Relaxed structures from a DFT study of randomly placed Ti atoms on Si sites in Ti5Si3 (P63/mcm); 6.2 per 100 lattice sites, or 17% of the Si sites

They can include metastable forms, forms that only their symmetry keeps from distorting, and reference structures, such as a clean host or a free molecule. Many lattices were held, and may come from another functional. Learned potentials proposed many of the starting structures, and made any amorphous part.

A periodic cell (60 Si and 132 Ti atoms), relaxed in PBEsol with the lattice free:
192
Lattice="11.2582 -6.4671 -0.0305 7.4706 12.8738 0.0213 -0.0204 0.0376 15.2492" pbc="T T T"
Si 5.994 -2.528 1.245
Si 2.951 -0.008 1.234
Ti 13.205 -0.04 1.195
Ti 8.388 1.586 1.246
Si 9.678 3.916 1.202
Ti 4.683 4.831 1.221
Si 6.678 6.426 1.199
Si 6.098 10.308 1.249
Ti 8.47 11.234 1.233
Ti 9.693 -3.873 1.258
Ti 8.331 -1.491 1.263
Ti 5.611 -0.004 1.258
Ti 0.951 1.618 1.259
Si 5.998 2.519 1.27
Ti 13.47 2.619 1.258
Si 2.295 3.901 1.256
Ti 11.988 4.979 1.263
Ti 14.342 6.301 1.344
Ti 9.307 6.437 1.306
Ti 17.171 6.39 1.263
Ti 4.698 8.022 1.313
Ti 12.184 7.969 1.283
Si 9.795 8.938 1.288
Si 10.464 -0.001 1.367
Ti 11.274 -2.199 2.512
Ti 3.767 -2.143 2.515
Ti 3.726 2.126 2.516
Ti 11.132 2.248 2.486
Ti 7.469 4.304 2.513
Ti 7.518 8.542 2.527
Ti 15.172 4.124 2.588
Ti 14.873 8.582 2.586
Ti 14.259 1.425 3.737
Si 5.206 3.887 3.745
Ti 5.645 6.388 3.7
Si 15.814 6.402 3.674
Si 8.995 10.369 3.737
Ti 10.381 -4.906 3.815
Si 8.958 -2.625 3.765
Ti 6.537 -1.603 3.787
Ti 1.891 -0.006 3.765
Si 4.545 -0.007 3.803
Ti 9.22 -0.004 3.795
Ti 11.991 0.101 3.789
Ti 6.538 1.582 3.801
Si 8.892 2.53 3.771
Ti 12.789 3.803 3.795
Ti 10.319 4.843 3.818
Ti 2.847 4.9 3.764
Ti 10.299 8.037 3.829
Ti 6.607 11.26 3.824
Si 1.503 2.535 3.922
Si 8.28 6.423 3.932
Ti 13.052 6.459 3.896
Si 12.66 8.978 3.864
Si 5.344 8.922 4.04
Ti 11.166 -2.133 4.974
Ti 3.773 2.14 5.072
Ti 11.092 2.228 5.114
Ti 7.465 4.249 5.061
Ti 15.055 4.306 5.126
Ti 14.946 8.538 5.103
Ti 7.679 8.661 5.068
Ti 11.201 10.722 5.091
Si 10.43 0.04 6.222
Si 13.425 2.551 6.205
Ti 13.341 -2.67 6.277
Si 6.003 -2.517 6.312
Ti 8.333 -1.491 6.31
Si 2.965 -0.024 6.341
Ti 5.619 0.009 6.344
Ti 8.392 1.619 6.346
Ti 4.617 4.829 6.294
Ti 16.83 6.417 6.336
Ti 6.697 6.519 6.293
Ti 8.384 11.276 6.337
Ti 9.786 -3.813 6.366
Ti 0.821 1.36 6.386
Ti 15.704 1.352 6.393
Si 6.011 2.526 6.365
Si 9.719 3.946 6.424
Ti 12.136 4.832 6.423
Si 14.132 6.433 6.399
Ti 9.458 6.467 6.396
Ti 12.177 8.049 6.395
Si 9.831 8.985 6.438
Ti 5.945 10.142 6.412
Ti 13.122 -0.022 6.455
Ti 3.781 -2.134 7.634
Ti 3.737 2.142 7.612
Ti 7.441 4.33 7.616
Ti 14.921 8.585 7.633
Ti 11.217 -2.029 7.654
Ti 11.205 2.166 7.651
Ti 14.897 4.3 7.656
Ti 7.573 8.567 7.694
Si 8.95 -2.53 8.767
Ti 14.065 -1.531 8.807
Ti 14.02 1.655 8.847
Si 16.464 2.573 8.785
Ti 5.419 6.466 8.847
Ti 10.319 -4.848 8.936
Si 12.748 -3.846 8.857
Ti 6.56 -1.567 8.886
Ti 1.902 0.017 8.903
Si 4.561 0.009 8.883
Ti 9.358 0.031 8.854
Ti 6.546 1.614 8.892
Si 8.924 2.549 8.866
Si 5.184 3.922 8.879
Ti 10.289 4.897 8.928
Ti 8.172 6.459 8.947
Ti 13.109 6.47 8.931
Si 15.78 6.454 8.918
Ti 10.344 8.012 8.948
Si 12.703 8.991 8.934
Si 8.984 10.38 8.912
Si 12.038 0.051 8.954
Ti 6.59 11.376 8.957
Si 12.678 3.924 9.057
Ti 3.75 2.137 10.145
Ti 7.492 -4.259 10.167
Ti 3.765 -2.127 10.17
Ti 11.179 -2.136 10.153
Ti 11.148 2.164 10.175
Ti 7.45 4.255 10.175
Ti 15.005 4.313 10.18
Ti 7.468 8.684 10.206
Si 6.678 6.46 11.306
Si 9.749 -3.917 11.428
Ti 13.434 -2.625 11.38
Si 6.026 -2.503 11.435
Ti 8.428 -1.624 11.426
Si 2.94 0.005 11.431
Ti 5.609 0.016 11.424
Si 10.387 0.011 11.424
Ti 13.135 0.029 11.444
Ti 0.819 1.453 11.403
Ti 8.375 1.598 11.428
Ti 15.897 1.619 11.383
Si 5.993 2.535 11.432
Ti 13.441 2.661 11.447
Ti 4.605 4.868 11.431
Si 14.166 6.466 11.447
Ti 8.403 11.295 11.442
Si 9.711 3.922 11.466
Ti 12.044 5.016 11.497
Ti 16.808 6.44 11.5
Ti 9.357 6.461 11.486
Ti 12.163 8.066 11.455
Si 9.768 8.991 11.458
Si 6.009 10.396 11.478
Ti 7.497 -4.266 12.697
Ti 3.757 -2.123 12.695
Ti 11.174 -2.127 12.699
Ti 11.184 2.148 12.716
Ti 3.745 2.152 12.691
Ti 7.437 4.323 12.696
Ti 15.025 4.326 12.723
Ti 7.48 8.585 12.703
Si 1.476 2.574 13.84
Ti 10.336 -4.844 13.93
Ti 5.635 6.447 13.915
Si 8.961 10.359 13.944
Ti 6.547 -1.563 13.962
Ti 1.861 0.01 13.96
Si 4.535 0.022 13.968
Ti 9.368 0.026 13.997
Si 12.054 0.004 13.962
Ti 6.535 1.612 13.97
Ti 14.108 1.551 13.993
Si 8.908 2.55 13.953
Si 5.188 3.933 13.951
Si 12.736 3.852 13.983
Ti 10.268 4.846 13.957
Ti 2.813 4.884 13.987
Si 8.28 6.446 13.994
Ti 13.093 6.463 13.98
Ti 10.295 8.028 13.985
Si 5.247 8.963 13.973
Si 12.665 8.99 13.969
Ti 6.574 11.311 13.975
Si 8.952 -2.527 14.088
Si 15.782 6.462 14.109
Ti 11.262 -2.124 15.225
Ti 11.149 2.149 15.21
Ti 3.719 2.177 15.225
Ti 7.424 4.303 15.218
Ti 15.08 4.261 15.195
Ti 7.524 8.606 15.235
Ti 14.877 8.622 15.243
Ti 11.199 10.75 15.245

A periodic cell (60 Si and 132 Ti atoms), relaxed in PBEsol with the lattice free:
192
Lattice="-11.2078 6.4793 0.0207 0.0058 -0.0397 -15.248 -7.4509 -12.9389 -5.1129" pbc="T T T"
Si -8.929 -10.493 -19.094
Ti -12.816 -9.256 -19.072
Ti -10.347 -8.128 -19.068
Si -15.709 -6.464 -19.081
Ti -12.989 -6.541 -19.073
Ti -17.749 -4.935 -19.073
Ti -11.166 -10.817 -17.781
Ti -7.478 -8.735 -17.78
Ti -14.908 -8.533 -17.758
Ti -14.848 -4.337 -17.79
Si -6.676 -6.483 -16.666
Si -5.972 -2.581 -16.566
Ti -8.348 -1.629 -16.564
Si -10.36 -0.039 -16.606
Ti -8.409 -11.388 -16.528
Ti -5.932 -10.307 -16.527
Si -9.754 -8.999 -16.517
Ti -12.122 -8.075 -16.506
Si -14.08 -6.458 -16.487
Ti -9.354 -6.476 -16.465
Ti -16.79 -6.424 -16.518
Ti -12.081 -4.879 -16.528
Ti -4.629 -4.876 -16.471
Si -9.707 -3.936 -16.487
Ti -15.741 -1.452 -16.536
Ti -13 -0.002 -16.549
Si -13.446 2.517 -16.514
Si -13.416 -2.552 -16.389
Ti -7.415 -4.368 -15.261
Ti -3.736 -2.208 -15.286
Ti -11.142 -2.109 -15.271
Ti -11.179 2.074 -15.278
Ti -11.201 -10.747 -15.239
Ti -14.932 -8.61 -15.225
Ti -7.521 -8.599 -15.247
Ti -14.933 -4.338 -15.239
Ti -3.72 2.036 -15.227
Si -5.244 -9.048 -14.112
Si -8.915 -2.611 -14.06
Ti -6.527 -1.694 -14.085
Ti -9.228 -0.068 -14.086
Si -12.624 3.908 -14.14
Si -8.936 -10.412 -13.973
Si -12.65 -8.979 -13.977
Ti -10.258 -8.1 -13.96
Si -15.738 -6.49 -13.966
Ti -5.631 -6.505 -14.033
Ti -13.01 -6.441 -13.958
Ti -10.314 -4.92 -13.975
Ti -12.742 -3.78 -13.97
Ti -14.142 -1.392 -13.975
Ti -1.861 -0.071 -14.007
Ti -6.674 1.268 -13.962
Ti -13.975 1.61 -13.971
Ti -10.304 4.939 -13.989
Ti -6.548 -11.381 -13.937
Si -8.28 -6.488 -13.939
Si -5.179 -3.97 -13.875
Ti -8.945 2.564 -13.865
Si -4.493 -0.114 -13.793
Si -11.955 0.011 -13.842
Ti -3.544 -2.306 -12.769
Ti -11.213 -10.777 -12.709
Ti -7.472 -8.665 -12.71
Ti -14.901 -8.613 -12.695
Ti -15.008 -4.343 -12.699
Ti -7.477 -4.347 -12.719
Ti -11.135 -2.2 -12.711
Ti -11.321 2.269 -12.695
Si -13.469 -2.599 -11.572
Ti -0.887 -1.545 -11.565
Ti -4.697 -8.164 -11.461
Si -6.67 -6.524 -11.488
Ti -4.576 -5.082 -11.455
Ti -5.866 -2.632 -11.508
Ti -8.373 -1.656 -11.494
Ti -10.436 0.058 -11.544
Si -6.003 2.579 -11.503
Si -9.703 3.949 -11.543
Ti -8.408 -11.325 -11.437
Si -6.021 -10.433 -11.42
Si -9.741 -9.029 -11.443
Ti -12.117 -8.084 -11.429
Ti -16.802 -6.473 -11.422
Si -14.126 -6.482 -11.42
Ti -9.313 -6.518 -11.381
Ti -12.106 -4.917 -11.416
Si -9.721 -4.003 -11.423
Ti -3.119 -0.104 -11.369
Ti -13.169 -0.048 -11.407
Ti -5.886 -0.007 -11.352
Ti -8.362 1.616 -11.277
Si -13.444 2.517 -11.209
Ti -14.921 -8.625 -10.156
Ti -7.479 -8.641 -10.187
Ti -7.477 -4.397 -10.184
Ti -14.935 -4.317 -10.175
Ti -11.2 -2.216 -10.206
Ti -3.818 -2.214 -10.105
Ti -11.088 2.159 -10.133
Ti -5.552 -6.51 -8.965
Si -5.235 -3.962 -9.007
Ti -1.543 -2.618 -8.968
Ti -13.966 -1.668 -8.982
Si -4.527 0.027 -8.967
Ti -6.547 -11.374 -8.921
Si -8.952 -10.45 -8.939
Si -12.655 -9.017 -8.909
Ti -10.271 -8.11 -8.921
Si -15.731 -6.482 -8.898
Ti -13.043 -6.487 -8.901
Ti -10.274 -4.892 -8.895
Si -12.654 -3.963 -8.917
Si -8.908 -2.566 -8.948
Ti -6.537 -1.6 -8.873
Si -11.874 -0.048 -8.915
Ti -9.18 -0.007 -8.926
Ti -14.088 1.405 -8.853
Ti -6.5 1.673 -8.863
Ti -10.269 4.834 -8.908
Si -8.246 -6.501 -8.78
Si -16.408 -2.576 -8.799
Ti -1.802 0.013 -8.808
Si -8.871 2.543 -8.791
Ti -7.555 -8.714 -7.68
Ti -11.163 -2.225 -7.669
Ti -14.901 -4.329 -7.644
Ti -7.466 -4.293 -7.648
Ti -3.81 -2.13 -7.618
Ti -11.183 2.168 -7.643
Si -2.256 -3.864 -6.488
Ti -8.335 -11.362 -6.395
Ti -5.892 -10.166 -6.364
Ti -12.146 -8.088 -6.388
Si -14.12 -6.454 -6.381
Ti -6.708 -6.533 -6.411
Ti -16.834 -6.426 -6.371
Ti -12.115 -4.868 -6.389
Ti -4.668 -4.839 -6.384
Si -9.726 -3.945 -6.365
Si -13.41 -2.566 -6.386
Ti -8.409 -1.581 -6.381
Ti -0.896 -1.557 -6.355
Ti -15.64 -1.339 -6.365
Ti -13.209 0.014 -6.368
Ti -10.517 -0.001 -6.394
Ti -5.598 0.006 -6.364
Si -9.777 -9.05 -6.344
Ti -9.472 -6.492 -6.33
Si -6.031 -2.528 -6.332
Si -2.942 0.012 -6.332
Ti -8.364 1.563 -6.31
Si -6.006 2.544 -6.298
Si -9.717 3.936 -6.342
Ti -14.945 -8.55 -5.129
Ti -14.879 -4.311 -5.085
Ti -7.455 -4.344 -5.091
Ti -11.168 -2.19 -5.097
Ti -3.743 -2.154 -5.096
Ti -3.754 2.149 -5.061
Ti -11.219 2.205 -5.092
Ti -7.54 -8.6 -5.049
Ti -5.386 -6.452 -3.853
Si -1.463 -2.535 -3.852
Si -11.945 0.003 -3.927
Ti -8.168 -6.491 -3.783
Ti -10.257 -4.885 -3.811
Si -12.627 -3.94 -3.838
Si -5.179 -3.908 -3.801
Si -16.4 -2.602 -3.795
Si -8.906 -2.537 -3.833
Ti -13.94 -1.643 -3.768
Ti -6.523 -1.602 -3.818
Ti -9.264 -0.006 -3.831
Si -4.541 -0.003 -3.807
Ti -1.871 -0.018 -3.823
Ti -13.988 1.62 -3.822
Si -8.924 2.534 -3.812
Ti -10.266 4.84 -3.782
Ti -6.52 1.626 -3.732
Ti -11.189 -2.16 -2.555
Ti -3.707 -2.158 -2.56
Ti -11.203 2.18 -2.561
Ti -7.461 -4.258 -2.538
Ti -3.756 2.142 -2.527
Ti -7.473 4.301 -2.531
Si -2.912 -0.014 -1.299
Ti -8.387 1.584 -1.292
Ti -12.121 4.868 -1.338
Ti -5.569 -0.027 -1.233
Si -9.723 3.913 -1.18
Si -6.002 2.529 -1.136

A periodic cell (60 Si and 132 Ti atoms), relaxed in PBEsol with the lattice free:
192
Lattice="11.2201 -6.4741 5.1272 7.4779 12.9332 -0.0141 0.0402 -0.0402 15.2443" pbc="T T T"
Si 2.925 0.017 1.307
Ti 0.957 1.623 1.259
Si 2.289 3.929 1.309
Ti 4.652 4.915 1.289
Ti 6.822 6.454 1.268
Ti 4.698 8.031 1.258
Si 6.014 10.387 1.264
Ti 8.407 11.337 1.276
Ti 7.471 8.671 2.537
Ti 3.75 2.174 2.552
Ti 7.397 4.286 2.553
Ti 11.19 10.787 2.553
Ti 6.502 -1.538 3.749
Si 12.734 3.882 3.696
Si 8.238 6.487 3.678
Si 4.512 0.03 3.781
Ti 9.366 0.04 3.823
Ti 6.57 1.594 3.763
Si 1.476 2.522 3.783
Ti 9.023 2.668 3.837
Ti 10.413 5.065 3.847
Ti 13.078 6.462 3.809
Ti 10.26 8.096 3.77
Si 8.93 10.395 3.828
Ti 6.56 11.311 3.814
Ti 1.856 -0.007 3.85
Si 5.177 3.927 3.864
Ti 5.547 6.466 3.854
Si 12.665 9.037 3.912
Ti 8.929 -2.553 3.983
Ti 3.706 -2.124 5.088
Ti 11.298 -2.138 5.135
Ti 3.726 2.149 5.089
Ti 11.301 2.128 5.115
Ti 14.968 4.252 5.104
Ti 7.47 4.354 5.084
Ti 14.948 8.518 5.054
Ti 7.448 8.602 5.068
Si 9.781 -3.896 6.226
Si 9.776 3.906 6.245
Ti 5.662 -0.007 6.277
Si 6.054 2.528 6.306
Ti 9.304 6.454 6.295
Ti 11.972 7.826 6.299
Si 9.695 8.982 6.282
Ti 5.975 -2.691 6.369
Si 10.451 0.002 6.427
Ti 13.109 -0.019 6.387
Ti 8.445 1.596 6.398
Si 13.535 2.495 6.387
Ti 4.698 4.845 6.38
Ti 12.211 4.833 6.369
Ti 17.01 6.447 6.358
Si 6.671 6.458 6.368
Ti 14.259 6.497 6.429
Ti 8.386 11.314 6.351
Si 2.947 -0.013 6.475
Si 2.288 3.908 6.51
Ti 8.404 -1.533 6.57
Ti 3.834 2.178 7.598
Ti 7.528 4.284 7.612
Ti 7.489 8.6 7.609
Ti 11.113 10.673 7.609
Ti 7.624 -4.237 7.703
Ti 11.215 -2.181 7.68
Ti 11.262 2.178 7.659
Ti 14.96 4.26 7.665
Si 12.707 8.95 8.709
Ti 10.309 -4.852 8.813
Ti 4.403 -0.06 8.838
Si 15.771 6.449 8.785
Ti 1.625 -0.044 8.896
Si 12.058 -0.005 8.88
Ti 6.597 1.512 8.875
Ti 14.042 1.595 8.913
Si 8.975 2.511 8.912
Si 16.417 2.532 8.941
Si 5.301 3.894 8.905
Ti 10.304 4.826 8.878
Ti 3.002 5.017 8.932
Ti 5.675 6.427 8.886
Si 8.317 6.435 8.876
Ti 10.287 8.033 8.861
Si 5.246 8.953 8.865
Si 8.923 10.331 8.942
Ti 14.013 -1.652 9.012
Ti 6.608 -1.648 9.023
Ti 9.42 -0.01 9.005
Si 12.697 3.9 8.989
Ti 13.103 6.413 9.042
Si 9.012 -2.527 9.057
Ti 11.275 10.69 10.147
Ti 11.302 -2.132 10.196
Ti 11.22 2.104 10.196
Ti 3.849 2.153 10.191
Ti 7.535 4.29 10.165
Ti 14.982 4.333 10.208
Ti 7.483 8.559 10.159
Ti 14.932 8.579 10.166
Si 9.801 -3.971 11.265
Si 3.011 -0.048 11.31
Ti 12.156 8.059 11.307
Ti 12.165 -4.875 11.43
Ti 5.692 -0.017 11.439
Ti 13.172 -0.007 11.408
Ti 8.449 1.564 11.441
Si 6.087 2.511 11.438
Si 13.517 2.525 11.394
Si 2.332 3.856 11.368
Si 6.711 6.427 11.423
Ti 16.828 6.442 11.385
Ti 4.667 7.99 11.412
Si 9.762 8.945 11.388
Ti 8.476 -1.656 11.548
Ti 0.977 1.488 11.513
Ti 15.901 1.581 11.457
Si 9.771 3.894 11.453
Si 17.236 3.901 11.477
Ti 4.744 4.797 11.465
Ti 12.162 4.801 11.519
Ti 9.382 6.417 11.461
Si 6.067 10.306 11.456
Ti 8.449 11.253 11.47
Si 6.051 -2.578 11.593
Si 10.486 -0.032 11.612
Si 14.16 6.45 11.637
Ti 7.663 -4.279 12.665
Ti 11.137 -2.285 12.713
Ti 3.73 -2.165 12.684
Ti 3.792 2.119 12.705
Ti 11.259 2.166 12.726
Ti 14.949 4.237 12.738
Ti 7.505 4.306 12.709
Ti 7.545 8.555 12.702
Ti 10.351 -4.993 13.758
Ti 14.102 1.521 13.894
Si 8.932 2.507 13.918
Ti 5.61 6.418 13.947
Si 5.263 8.952 13.937
Ti 12.806 9.022 13.902
Ti 6.618 -1.494 14.013
Ti 1.904 -0.054 13.978
Si 4.554 -0.018 13.952
Ti 9.227 -0.008 14.012
Ti 11.982 -0.031 14.042
Ti 6.558 1.582 13.959
Si 1.527 2.487 13.962
Si 5.24 3.886 13.998
Ti 2.852 4.773 13.963
Ti 10.271 4.765 14.029
Ti 17.752 4.829 14.028
Ti 12.788 6.418 14.048
Ti 10.345 8.034 13.955
Si 8.986 10.355 13.979
Ti 6.61 11.263 13.976
Ti 12.757 -3.837 14.089
Si 12.702 3.844 14.138
Si 8.297 6.427 14.099
Ti 15.591 6.507 14.065
Si 8.98 -2.577 14.193
Ti 3.744 -2.142 15.247
Ti 3.757 2.115 15.243
Ti 7.524 4.223 15.247
Ti 7.522 8.616 15.237
Ti 11.283 -2.112 15.332
Ti 11.093 2.165 15.269
Ti 15.03 4.251 15.279
Ti 14.881 8.641 15.328
Ti 9.788 -3.982 16.37
Si 5.964 -2.557 16.463
Ti 5.618 -0.012 16.482
Si 10.45 -0.015 16.453
Ti 8.377 1.552 16.473
Si 6.003 2.505 16.478
Ti 13.428 2.549 16.458
Si 14.202 6.421 16.467
Ti 9.605 6.456 16.509
Si 9.782 9.003 16.502
Ti 8.365 -1.57 16.614
Ti 13.225 -0.07 16.626
Ti 12.096 4.935 16.564
Ti 16.917 6.35 16.626
Ti 12.162 8.044 16.571
Si 9.738 3.869 16.701
Ti 7.57 -4.311 17.818
Ti 11.221 -2.213 17.828
Ti 11.267 2.056 17.827
Ti 15.041 4.279 17.808
Ti 10.398 -5.003 19.033
Si 12.111 -0.074 19.105
Ti 14.104 1.521 19.088
Si 15.791 6.368 19.175
